Relaxed structures from a DFT study of these cases:
- Si on Ga's site with added H near the interface of amorphous Al2O3 on amorphous InGa3Zn2O8
- Si on Ga's site near the interface of amorphous Al2O3 on amorphous InGa3Zn2O8

They can include metastable forms and reference structures, such as a clean host or a free molecule. Learned potentials proposed many of the starting structures, and made any amorphous part.

A periodic cell (Al52Ga29HIn10O158SiZn20), relaxed in r2SCAN:
271
Lattice="11 0 0 0 11 0 0 0 25.3497" pbc="T T T"
Ga 8.374 3.888 0.211
O 7.845 9.374 0.241
O 0.282 9.897 0.28
In 2.53 3.9 0.42
Zn 7.522 0.335 0.717
Zn 3.607 0.68 0.694
O 5.614 7.189 0.763
Ga 9.575 9.099 0.915
Ga 5.548 5.24 0.985
Ga 3.438 7.333 1.034
O 5.772 3.206 1.218
O 8.923 5.447 1.183
O 3.683 5.46 1.185
In 10.961 6.187 1.25
O 1.507 7.718 1.215
O 9.017 2.811 1.588
O 2.976 2.297 1.698
Zn 10.961 2.873 1.669
O 0.363 0.984 1.751
O 3.275 10.114 1.76
Zn 1.424 9.694 1.907
O 8.963 10.562 2.139
O 6.249 0.392 2.208
O 9.834 7.805 2.317
O 0.746 4.482 2.357
Ga 6.02 2.14 2.654
O 5.974 5.522 2.847
Zn 8.265 6.433 2.755
O 3.901 7.812 2.832
Ga 10.275 0.398 3.137
Zn 8.718 3.732 3.209
O 7.224 8 3.169
Ga 5.587 7.292 3.418
Ga 2.787 2.031 3.482
Ga 3.811 9.878 3.486
In 7.249 10.024 3.459
O 0.345 9.837 3.602
O 7.299 2.547 3.91
O 4.615 2.575 3.902
Zn 4.694 4.614 3.914
O 0.891 6.738 3.919
Ga 10.648 8.089 3.964
Ga 1.213 4.828 4.112
O 2.827 0.364 4.17
O 10.004 1.841 4.302
O 8.733 5.267 4.29
Zn 2.728 7.167 4.371
O 5.385 9.763 4.416
O 1.724 2.971 4.613
O 3.052 5.246 4.72
O 8.556 10.723 4.942
O 2.917 8.941 5.088
Zn 1.541 10.366 5.147
Ga 8.268 1.58 5.18
O 5.149 7.229 5.265
Ga 5.383 2.522 5.63
O 9.921 8.018 5.623
O 5.856 4.318 5.651
Zn 10.708 2.865 5.88
O 0.44 4.702 5.851
Ga 4.593 8.88 6.01
O 6.59 1.229 6.066
In 7.8 4.953 6.157
O 8.723 2.895 6.506
Zn 4.738 5.842 6.5
In 2.36 3.917 6.606
Zn 10.631 6.337 6.57
In 9.076 9.627 6.672
O 0.408 10.323 6.658
O 3.991 2.522 6.829
O 4.553 10.472 7.029
O 7.03 9.233 7.249
Ga 6.319 10.931 7.345
O 1.226 7.105 7.399
O 0.939 2.464 7.483
O 9.053 5.802 7.497
Ga 0.723 8.772 7.747
Zn 1.415 0.571 7.807
O 3.499 5.186 7.813
O 6.179 5.971 7.818
O 4.169 8.114 7.879
O 8.747 0.293 8.053
In 8.054 2.295 8.526
O 10 8.902 8.517
Ga 4.373 2.043 8.569
O 6.083 1.243 8.704
Zn 2.709 6.742 8.713
In 6.186 7.859 8.704
Ga 3.771 9.858 8.66
O 1.919 9.643 8.784
O 3.157 0.744 8.918
Ga 5.427 4.907 9.194
Ga 0.418 2.744 9.296
O 7.101 4.018 9.264
Zn 8.718 5.144 9.286
O 9.687 3.264 9.54
O 0.206 0.849 9.663
Ga 9.562 10.899 9.732
O 4.441 3.408 9.779
O 5.425 9.792 9.763
O 1.669 3.92 9.946
O 7.666 7.348 10.047
Ga 9.402 7.917 9.977
O 4.789 6.566 10.191
Zn 1.871 0.048 10.381
O 9.92 6.23 10.446
O 8.231 1.036 10.532
O 1.8 6.957 10.473
Zn 6.33 0.508 10.578
H 5.354 9.34 10.668
O 9.761 9.483 11.003
Ga 3.127 3.423 11.226
In 0.619 5.327 11.174
O 2.981 9.705 11.213
O 2.402 1.655 11.479
In 9.189 2.533 11.726
Si 4.965 7.05 11.772
Ga 2.145 8.195 11.779
Zn 7.856 6.237 11.875
O 5.714 8.489 11.923
O 5.286 1.006 12.084
O 0.014 3.452 12.089
O 8.274 4.384 12.178
Zn 3.636 0.119 12.456
O 5.884 5.936 12.451
O 3.592 7.302 12.728
O 10.299 0.941 12.802
Ga 1.063 1.467 12.785
Ga 9.876 9.123 12.849
O 8.415 7.896 12.931
Zn 4.557 4.453 12.998
O 0.644 8.282 12.961
O 0.621 5.603 13.268
Ga 6.223 1.687 13.503
Ga 6.77 8.613 13.488
O 1.968 10.948 13.45
O 8.083 2.006 13.661
O 6.072 3.524 13.743
Al 0.19 4.005 13.881
Al 7.867 3.986 13.854
O 6.747 10.371 13.89
O 1.358 2.688 14.053
Al 0.72 7.018 14.254
O 9.742 9.982 14.457
Ga 9.486 0.905 14.62
O 9.562 3.928 14.602
Al 3.828 7.433 14.693
O 4.282 5.638 14.847
O 7.575 5.563 14.754
O 5.821 7.648 14.894
O 3.429 9.234 14.993
O 2.185 6.768 15.13
Al 2.059 10.425 15.099
O 5.561 1.368 15.244
O 10.373 7.26 15.326
Al 5.934 5.751 15.497
Al 6.571 10.941 15.519
O 3.268 3.392 15.61
Al 2.649 5.073 15.747
Al 8.799 6.482 15.724
Al 1.615 2.498 15.813
O 0.843 4.28 15.82
O 10.593 1.851 15.938
O 8.201 0.335 16.046
O 2.369 0.89 16.024
Al 10.007 8.978 15.966
O 0.754 9.611 16.018
Al 4.808 2.755 16.145
O 8.318 8.214 16.065
Al 9.915 3.544 16.376
O 5.873 4.155 16.464
O 5.785 9.755 16.504
Al 4.12 9.302 16.645
Al 6.651 8.191 16.703
O 9.082 5.176 16.923
O 4.168 7.592 16.939
O 8.187 2.877 16.981
O 6.773 6.387 17.088
Al 7.395 4.429 17.33
O 2.668 5.309 17.518
Al 8.124 1.24 17.554
O 3.022 10.151 17.617
O 4.429 1.962 17.664
Al 1.261 9.614 17.745
O 1.671 2.546 17.758
Al 2.827 1.004 17.884
Al 2.987 6.952 18.094
O 10.303 9.12 18.086
O 10.46 3.472 18.189
O 1.526 7.945 18.2
O 6.655 0.605 18.316
Al 1.326 4.335 18.291
O 6.958 8.53 18.435
Al 0.075 1.796 18.507
O 1.042 0.193 18.568
O 9.499 0.834 18.568
O 0.255 5.729 18.59
Al 9.59 5.059 18.919
Al 7.367 6.831 18.899
Al 10.879 7.436 18.928
O 9.118 6.87 19.048
O 7.606 4.81 19.053
Al 5.253 1.565 19.198
Al 6.5 10.056 19.355
Al 9.576 10.23 19.353
O 3.525 0.92 19.654
O 3.578 6.792 19.738
O 4.864 9.347 19.68
O 2.015 4.235 20.034
O 6.081 2.925 20.123
O 6.08 6.454 20.074
O 0.612 1.885 20.235
O 8.071 10.041 20.227
Al 1.112 0.142 20.467
Al 6.259 4.715 20.507
O 5.844 0.475 20.62
Al 5.024 7.824 20.647
O 2.234 9.736 20.598
O 9.877 4.708 20.659
O 0.292 7.514 20.657
Al 3.909 10.478 20.674
Al 3.049 5.496 20.787
O 10.567 10.306 20.774
Al 1.424 3.037 21.222
O 4.479 4.619 21.387
Al 6.67 1.838 21.479
Al 0.137 5.84 21.504
Al 1.838 8.144 21.524
O 6.355 8.546 21.673
O 1.897 6.237 21.896
O 3.695 8.157 21.892
Al 7.707 9.555 21.899
O 8.35 2.341 21.983
O 7.288 4.885 22.029
Al 8.976 4.213 22.135
O 2.794 2.448 22.246
O 1.122 0.391 22.276
O 0.514 3.973 22.379
O 4.03 10.927 22.488
Al 10.74 10.168 22.588
Al 4.228 3.406 22.657
O 9.204 9.055 22.729
O 5.719 2.468 22.848
O 9.887 6.042 22.756
O 7.208 0.081 22.875
Al 2.591 0.823 23.043
O 0.924 8.814 23.042
Al 8.531 1.34 23.465
Al 6.668 5.761 23.451
O 5.091 6.376 23.488
Al 9.336 7.469 23.55
Al 4.294 7.896 23.5
Al 5.478 10.795 23.543
O 10.046 0.477 23.879
O 9.341 3.787 23.939
Al 0.109 3.975 24.057
O 7.671 7.102 24.067
O 5.447 9.139 24.177
O 4.108 3.491 24.423
O 2.176 0.554 24.704
O 2.966 8.002 24.664
Al 5.767 2.614 24.771
O 6.701 4.57 24.835
Al 1.139 8.38 24.789
O 5.191 0.871 24.919
O 7.594 1.926 24.87
O 0.972 5.17 25.013
O 10.344 7.699 24.999
O 0.587 2.602 25.074
Al 6.647 8.184 25.078
Al 0.459 0.753 25.22

A periodic cell (Al52Ga29HIn10O158SiZn20, charge +2), relaxed in r2SCAN:
271
Lattice="11 0 0 0 11 0 0 0 25.3497" pbc="T T T"
Ga 8.362 3.853 0.203
O 7.844 9.389 0.19
O 0.227 9.921 0.23
In 2.509 3.92 0.376
Zn 7.518 0.343 0.703
Zn 3.576 0.735 0.651
Ga 5.539 5.145 0.912
O 5.895 7.147 0.859
Ga 9.55 9.096 0.897
Ga 3.163 7.302 1.046
O 3.693 5.509 1.08
O 5.75 3.167 1.182
O 8.877 5.425 1.167
In 10.873 6.175 1.19
O 1.364 7.745 1.21
O 9.002 2.77 1.575
O 0.329 0.972 1.729
O 2.943 2.341 1.665
Zn 10.963 2.879 1.665
O 3.221 10.133 1.659
Zn 1.351 9.921 1.863
O 8.932 10.554 2.107
O 6.267 0.416 2.2
O 0.704 4.517 2.34
O 9.802 7.8 2.314
Ga 5.986 2.15 2.655
O 3.902 7.82 2.711
O 5.978 5.445 2.778
Zn 8.297 6.419 2.793
Ga 5.653 7.293 2.761
Ga 10.196 0.429 3.128
Zn 8.743 3.64 3.226
O 7.216 7.97 3.32
Ga 3.758 9.94 3.372
In 7.256 10.016 3.446
Ga 2.779 2.11 3.455
O 0.305 9.897 3.567
O 4.595 2.631 3.895
Ga 10.708 8.121 3.914
O 7.209 2.574 3.987
Zn 4.761 4.71 4.005
O 0.975 6.796 3.958
O 2.799 0.425 4.079
Ga 1.174 4.889 4.087
O 9.918 1.92 4.239
O 8.781 5.213 4.258
O 5.345 9.916 4.311
Zn 2.88 7.144 4.409
O 1.634 2.959 4.58
O 3.026 5.175 4.676
O 2.884 9.023 4.929
O 8.611 10.758 4.877
Zn 1.523 10.429 5.076
Ga 8.212 1.564 5.207
O 4.876 7.241 5.324
Ga 5.433 2.507 5.589
O 9.95 8.082 5.57
Ga 4.614 8.983 5.747
Zn 10.716 2.87 5.807
O 5.845 4.338 5.756
O 0.413 4.721 5.835
O 6.534 1.121 6.088
In 7.827 4.926 6.086
O 8.71 2.884 6.503
In 2.38 3.873 6.476
Zn 10.608 6.397 6.458
Zn 4.709 5.902 6.621
In 9.144 9.704 6.636
O 0.459 10.383 6.633
O 3.999 2.452 6.777
O 7.113 9.271 7.145
O 4.484 10.13 7.166
O 9.016 5.881 7.414
O 1.157 7.165 7.391
O 0.981 2.428 7.453
Ga 6.199 10.85 7.459
Zn 1.615 0.573 7.748
Ga 0.76 8.858 7.739
O 3.379 5.14 7.772
O 6.136 6.114 7.925
O 8.907 0.339 8.071
Ga 4.455 2.058 8.51
In 8.088 2.263 8.511
O 10.038 8.961 8.514
O 6.141 1.301 8.683
Zn 2.401 6.511 8.703
O 4.025 7.912 8.722
In 6.367 8.025 8.692
O 1.916 9.771 8.787
O 3.262 0.785 8.995
Ga 3.816 9.803 9.012
Ga 0.429 2.759 9.211
O 7.207 4.041 9.231
Ga 5.596 4.921 9.243
Zn 8.848 5.129 9.155
O 9.727 3.302 9.518
H 4.237 7.395 9.543
O 5.66 9.864 9.568
O 4.521 3.433 9.727
O 0.256 0.959 9.832
Ga 9.651 10.939 9.755
O 1.623 4.02 9.908
Ga 9.472 7.984 9.966
O 7.716 7.517 10.136
Zn 1.913 0.16 10.407
O 4.856 6.233 10.401
O 9.936 6.259 10.374
O 8.281 1.047 10.546
Zn 6.416 0.337 10.575
O 1.848 6.922 10.571
Ga 3.11 3.472 10.898
O 9.864 9.514 11.028
O 3.081 9.757 11.139
In 0.561 5.374 11.241
O 2.543 1.834 11.552
In 9.214 2.574 11.7
Zn 7.952 6.276 11.724
Ga 2.228 8.243 11.797
Si 4.609 6.267 12.005
O 5.382 1.018 12.06
O 0.029 3.5 12.127
O 8.268 4.443 12.165
O 3.773 4.777 12.165
Zn 3.743 0.152 12.46
O 6.08 6.653 12.6
O 10.352 1.01 12.838
Ga 1.111 1.546 12.779
O 3.643 7.374 12.801
Ga 9.914 9.123 12.86
O 8.559 7.802 12.953
O 0.729 8.342 12.986
O 0.639 5.65 13.311
O 2.046 0.002 13.397
Ga 6.256 1.829 13.424
O 8.096 2.072 13.622
Ga 6.856 8.175 13.625
O 6.063 3.639 13.686
Al 7.887 4.073 13.85
O 6.624 9.972 13.774
Zn 4.191 4.024 13.872
Al 0.216 4.054 13.926
O 1.456 2.769 14.04
Al 0.753 7.079 14.278
O 9.749 9.987 14.462
Ga 9.502 0.911 14.593
O 9.574 3.998 14.626
O 7.558 5.593 14.808
Al 3.839 7.48 14.896
O 4.275 5.68 15.015
O 3.469 9.285 15.031
O 5.575 1.32 15.119
O 5.822 7.587 15.109
Al 2.084 10.445 15.065
O 2.182 6.796 15.198
Al 6.543 10.801 15.307
O 10.405 7.266 15.358
O 3.375 3.4 15.546
Al 5.945 5.755 15.645
Al 8.851 6.459 15.744
Al 1.556 2.482 15.817
O 0.907 4.296 15.812
Al 2.595 5.12 15.846
O 8.124 0.346 15.913
O 10.615 1.89 15.88
O 2.37 0.913 15.996
Al 10.02 8.977 15.988
O 0.779 9.621 15.985
O 8.32 8.18 16.063
Al 4.881 2.651 16.188
Al 9.857 3.525 16.4
O 5.897 4.093 16.489
O 5.821 9.774 16.516
Al 4.149 9.363 16.706
Al 6.676 8.191 16.759
O 8.179 2.845 16.969
O 9.068 5.157 16.955
O 4.094 7.637 16.954
O 6.75 6.355 17.199
Al 7.4 4.394 17.395
Al 8.065 1.181 17.482
O 2.676 5.299 17.586
O 3.003 10.18 17.632
O 4.413 1.906 17.662
O 1.672 2.558 17.735
Al 1.252 9.616 17.723
Al 2.79 1.001 17.901
O 10.282 9.117 18.031
Al 2.958 6.97 18.139
O 10.452 3.457 18.181
O 1.498 7.953 18.206
O 6.636 0.602 18.331
Al 1.319 4.322 18.348
O 1.026 0.201 18.537
O 9.48 0.802 18.467
Al 0.043 1.785 18.51
O 6.971 8.529 18.475
O 0.245 5.717 18.583
Al 9.586 5.051 18.947
Al 10.87 7.424 18.939
Al 7.363 6.822 18.953
O 7.619 4.772 19.105
O 9.114 6.862 19.067
Al 5.228 1.544 19.217
Al 9.56 10.229 19.317
Al 6.484 10.054 19.383
O 3.484 0.924 19.667
O 4.834 9.336 19.651
O 3.565 6.794 19.762
O 6.037 2.909 20.127
O 2.015 4.227 20.058
O 6.065 6.44 20.103
O 0.6 1.883 20.215
O 8.07 10.084 20.22
Al 1.121 0.133 20.443
Al 6.238 4.695 20.527
O 5.801 0.451 20.62
O 2.231 9.716 20.585
O 9.89 4.684 20.666
O 0.295 7.486 20.659
Al 5.009 7.827 20.652
O 10.572 10.297 20.721
Al 3.899 10.469 20.673
Al 3.045 5.495 20.818
Al 1.418 3.011 21.231
O 4.479 4.634 21.422
Al 6.65 1.81 21.477
Al 0.15 5.81 21.522
Al 1.829 8.136 21.529
O 6.346 8.584 21.632
O 8.329 2.336 21.949
O 1.898 6.236 21.922
O 3.695 8.137 21.913
Al 7.706 9.576 21.883
O 7.273 4.875 22.027
Al 8.952 4.193 22.123
O 1.113 0.394 22.241
O 2.795 2.428 22.235
O 0.531 3.968 22.379
Al 10.727 10.179 22.547
O 4.012 10.899 22.487
Al 4.218 3.387 22.656
O 9.203 9.064 22.687
O 5.705 2.452 22.836
O 9.898 6.018 22.76
O 7.186 0.088 22.854
Al 2.579 0.807 23.028
O 0.9 8.825 23.02
Al 8.521 1.355 23.441
Al 6.658 5.749 23.446
Al 9.338 7.472 23.494
Al 4.248 7.888 23.54
Al 5.461 10.767 23.539
O 5.098 6.399 23.623
O 10.036 0.498 23.826
O 9.322 3.76 23.917
Al 0.082 3.99 24.042
O 7.676 7.102 23.983
O 5.425 9.114 24.191
O 4.104 3.486 24.416
O 2.133 0.574 24.681
Al 5.764 2.58 24.743
O 2.896 8.006 24.674
O 7.582 1.92 24.849
O 6.698 4.535 24.801
Al 1.067 8.413 24.773
O 5.174 0.853 24.9
O 0.956 5.189 24.988
O 10.298 7.709 24.968
Al 6.69 8.173 25.013
O 0.554 2.624 25.069
Al 0.41 0.781 25.17

A periodic cell (Al52Ga29HIn10O158SiZn20, charge +2), relaxed in r2SCAN:
271
Lattice="11 0 0 0 11 0 0 0 25.3497" pbc="T T T"
Ga 8.38 3.897 0.215
O 7.871 9.4 0.226
O 0.294 9.915 0.282
In 2.538 3.914 0.432
Zn 7.553 0.356 0.722
Zn 3.623 0.692 0.689
O 5.629 7.197 0.733
Ga 9.591 9.112 0.915
Ga 5.563 5.247 0.978
Ga 3.445 7.342 1.019
O 5.806 3.219 1.219
O 3.7 5.473 1.184
O 8.947 5.455 1.161
In 10.978 6.202 1.238
O 1.522 7.733 1.208
O 9.004 2.809 1.597
O 3.003 2.307 1.691
Zn 10.95 2.888 1.67
O 0.381 1.004 1.755
O 3.289 10.13 1.752
Zn 1.442 9.703 1.906
O 8.976 10.569 2.142
O 6.27 0.397 2.205
O 0.773 4.487 2.332
O 9.851 7.811 2.31
Ga 6.022 2.139 2.646
Zn 8.288 6.429 2.737
O 6 5.525 2.835
O 3.927 7.827 2.8
Ga 10.291 0.405 3.126
O 7.25 8.008 3.142
Zn 8.706 3.696 3.229
Ga 5.612 7.302 3.369
Ga 2.796 2.031 3.467
Ga 3.834 9.9 3.471
In 7.266 10.027 3.461
O 0.355 9.848 3.601
O 4.622 2.592 3.89
Zn 4.716 4.626 3.903
O 0.906 6.742 3.899
O 7.26 2.532 3.968
Ga 10.664 8.097 3.954
Ga 1.218 4.844 4.086
O 2.84 0.373 4.169
O 9.985 1.853 4.277
O 8.761 5.255 4.27
Zn 2.753 7.162 4.307
O 5.399 9.792 4.419
O 1.717 2.972 4.588
O 3.067 5.24 4.713
O 2.918 8.929 5.043
O 8.577 10.714 4.958
Zn 1.56 10.351 5.131
Ga 8.283 1.558 5.204
O 5.158 7.246 5.209
Ga 5.452 2.521 5.585
O 9.97 8.028 5.628
O 5.879 4.332 5.676
Zn 10.722 2.889 5.808
O 0.471 4.716 5.839
Ga 4.574 8.87 5.978
In 7.834 4.953 6.126
O 6.623 1.231 6.154
O 8.749 2.893 6.507
In 2.409 3.903 6.523
Zn 4.794 5.903 6.469
Zn 10.658 6.346 6.557
In 9.067 9.605 6.684
O 0.499 10.303 6.701
O 4.015 2.483 6.763
O 4.472 10.456 7.002
O 7.032 9.215 7.232
O 0.926 2.464 7.427
Ga 6.243 10.861 7.353
O 9.07 5.808 7.486
O 1.237 7.066 7.457
Zn 1.475 0.599 7.728
O 3.594 5.117 7.788
O 6.21 6.069 7.832
O 4.136 8.054 7.829
Ga 0.765 8.754 7.781
O 8.813 0.287 8.09
Ga 4.382 1.923 8.467
In 7.963 2.23 8.468
O 10.011 8.841 8.477
O 6.061 1.169 8.723
Zn 2.747 6.716 8.679
Ga 3.782 9.792 8.678
In 6.135 7.929 8.77
O 3.075 0.74 8.892
O 1.946 9.518 8.925
Ga 5.326 4.845 8.973
O 7.009 3.978 9.134
Ga 0.286 2.733 9.161
Zn 8.643 5.092 9.201
O 9.584 3.245 9.543
O 0.19 0.901 9.732
O 4.405 3.301 9.695
O 5.381 9.723 9.672
O 1.485 3.981 9.829
Ga 9.543 10.955 9.785
Ga 9.352 7.95 9.926
O 4.565 6.252 10.139
O 7.591 7.529 10.185
Zn 1.833 0.021 10.357
O 9.79 6.235 10.442
Zn 6.256 0.234 10.565
O 8.164 1.001 10.596
O 1.833 6.887 10.556
Ga 2.94 3.335 10.777
O 9.821 9.493 10.985
In 0.504 5.37 11.184
O 2.93 9.771 11.323
O 2.412 1.737 11.492
In 9.144 2.565 11.682
Si 4.337 6.082 11.73
Zn 7.946 6.326 11.783
Ga 2.135 8.228 11.757
O 3.488 4.668 12.046
O 5.299 0.981 12.096
O 10.984 3.492 12.118
O 8.237 4.442 12.192
O 5.858 5.888 12.341
Zn 3.632 0.16 12.484
H 6.015 4.947 12.658
O 3.668 7.299 12.659
O 10.28 1.009 12.838
Ga 1.039 1.565 12.778
Ga 9.943 9.18 12.817
O 8.516 7.887 12.971
O 0.673 8.345 13.005
O 0.536 5.689 13.291
Ga 6.223 1.768 13.432
O 1.948 0.067 13.474
O 5.987 3.634 13.585
O 8.048 2.1 13.686
Zn 4.068 3.985 13.792
Al 7.915 4.024 13.875
Al 0.2 4.076 13.902
O 6.744 10.276 13.932
O 1.466 2.812 14.013
Ga 7.264 8.569 14.124
Al 0.676 7.089 14.304
Al 3.853 7.479 14.55
O 9.694 9.993 14.457
Ga 9.481 0.939 14.619
O 9.579 3.977 14.636
O 7.551 5.589 14.752
O 4.26 5.7 14.923
O 5.788 7.619 14.93
O 3.428 9.244 14.976
O 2.197 6.849 15.112
Al 2.07 10.486 15.096
O 5.585 1.444 15.198
O 10.33 7.317 15.424
O 3.358 3.455 15.546
Al 6.558 10.986 15.513
Al 5.931 5.781 15.55
Al 1.573 2.528 15.805
O 0.917 4.348 15.799
Al 2.599 5.191 15.82
Al 8.757 6.489 15.79
O 10.639 1.915 15.881
O 8.136 8.264 15.914
O 8.203 0.381 16.033
O 2.402 0.963 16.011
Al 10.015 9.049 16.007
O 0.756 9.674 15.996
Al 4.854 2.741 16.227
Al 9.874 3.546 16.409
O 5.896 4.162 16.457
O 5.769 9.808 16.507
Al 4.109 9.346 16.629
Al 6.439 8.164 16.838
O 9.074 5.172 16.937
O 8.176 2.88 16.992
O 6.819 6.38 17.11
O 4.344 7.685 17.107
Al 7.399 4.434 17.384
Al 8.11 1.243 17.579
O 2.724 5.37 17.562
O 3.003 10.194 17.574
O 4.426 1.982 17.703
O 1.694 2.606 17.741
Al 1.264 9.649 17.73
Al 2.818 1.03 17.907
O 10.285 9.148 18.016
O 10.457 3.48 18.184
Al 3.059 7.021 18.163
O 1.556 7.976 18.169
O 6.645 0.609 18.319
Al 1.378 4.369 18.345
O 1.052 0.235 18.546
O 9.521 0.852 18.541
Al 0.082 1.83 18.537
O 0.275 5.736 18.543
O 6.985 8.534 18.475
Al 9.619 5.069 18.939
Al 10.924 7.432 18.921
Al 7.408 6.841 18.971
O 9.158 6.893 19.023
O 7.638 4.829 19.087
Al 5.255 1.562 19.244
Al 9.594 10.256 19.345
Al 6.502 10.062 19.418
O 3.519 0.917 19.665
O 4.851 9.356 19.661
O 3.588 6.816 19.801
O 6.102 2.925 20.131
O 2.032 4.269 20.064
O 6.084 6.455 20.088
O 0.641 1.915 20.234
O 8.103 10.096 20.223
Al 1.141 0.163 20.468
O 5.854 0.475 20.629
Al 6.255 4.714 20.55
O 0.339 7.502 20.639
O 2.232 9.738 20.57
O 9.917 4.73 20.662
Al 5.043 7.847 20.665
O 10.6 10.316 20.749
Al 3.905 10.46 20.695
Al 3.071 5.517 20.849
Al 1.441 3.054 21.251
O 4.496 4.613 21.397
Al 6.702 1.829 21.503
Al 0.17 5.849 21.544
Al 1.858 8.167 21.539
O 6.402 8.609 21.593
O 1.924 6.271 21.946
O 3.72 8.232 21.898
Al 7.746 9.604 21.903
O 8.381 2.369 21.971
O 7.308 4.903 22.035
Al 8.995 4.238 22.141
O 1.146 0.413 22.261
O 2.81 2.466 22.257
O 0.534 4.006 22.39
O 4.043 10.951 22.488
Al 10.761 10.195 22.587
Al 4.248 3.41 22.679
O 9.232 9.08 22.718
O 9.89 6.058 22.756
O 7.229 0.132 22.853
O 5.739 2.478 22.852
O 0.941 8.84 23.035
Al 2.608 0.84 23.052
O 5.108 6.41 23.416
Al 8.575 1.395 23.471
Al 6.681 5.784 23.455
Al 9.348 7.493 23.55
Al 4.309 7.925 23.507
Al 5.497 10.826 23.542
O 10.075 0.502 23.867
O 9.357 3.782 23.938
Al 0.122 3.987 24.071
O 7.681 7.131 24.051
O 5.484 9.16 24.147
O 4.128 3.506 24.436
O 2.187 0.564 24.704
O 2.98 8.026 24.658
Al 5.786 2.627 24.779
O 6.71 4.59 24.829
Al 1.151 8.402 24.789
O 5.208 0.887 24.92
O 7.612 1.947 24.87
O 0.992 5.189 25.005
O 10.362 7.718 24.99
O 0.6 2.615 25.081
Al 6.671 8.211 25.076
Al 0.477 0.768 25.23
